Relaxed structures from a DFT study of the 180° domain wall on (010) in polar orthorhombic (Pca21) HfO2

They can include metastable forms and reference structures, such as a clean host or a free molecule. Learned potentials proposed many of the starting structures, and made any amorphous part.

The unit cell (HfO2), relaxed in r2SCAN+rVV10:
{"group": "Pca2_1", "cell": {"a": 5.231, "b": 5.093, "c": 5.019}, "sites": [["Hf", "4a", 0.0316, 0.7665, 0.9975], ["O", "4a", 0.1323, 0.5707, 0.636], ["O", "4a", 0.2327, 0.0379, 0.2466]]}

The unit cell (HfO2), relaxed in LDA:
{"group": "Pca2_1", "cell": {"a": 5.182, "b": 5.052, "c": 4.971}, "sites": [["Hf", "4a", 0.0319, 0.767, 0.9986], ["O", "4a", 0.1319, 0.5718, 0.6359], ["O", "4a", 0.2343, 0.0387, 0.2456]]}

The unit cell (HfO2), relaxed in HSE06:
{"group": "Pca2_1", "cell": {"a": 5.245, "b": 5.109, "c": 5.037}, "sites": [["Hf", "4a", 0.0316, 0.7656, 0.995], ["O", "4a", 0.1353, 0.5673, 0.6397], ["O", "4a", 0.2299, 0.0348, 0.2453]]}

The unit cell (HfO2), relaxed in r2SCAN:
{"group": "Pca2_1", "cell": {"a": 5.246, "b": 5.105, "c": 5.034}, "sites": [["Hf", "4a", 0.0315, 0.766, 0.9963], ["O", "4a", 0.1339, 0.5686, 0.6381], ["O", "4a", 0.2304, 0.0362, 0.2456]]}

The unit cell (HfO2), relaxed in PBEsol:
{"group": "Pca2_1", "cell": {"a": 5.228, "b": 5.093, "c": 5.017}, "sites": [["Hf", "4a", 0.0319, 0.7664, 0.9975], ["O", "4a", 0.1329, 0.5702, 0.6371], ["O", "4a", 0.2323, 0.0375, 0.2453]]}
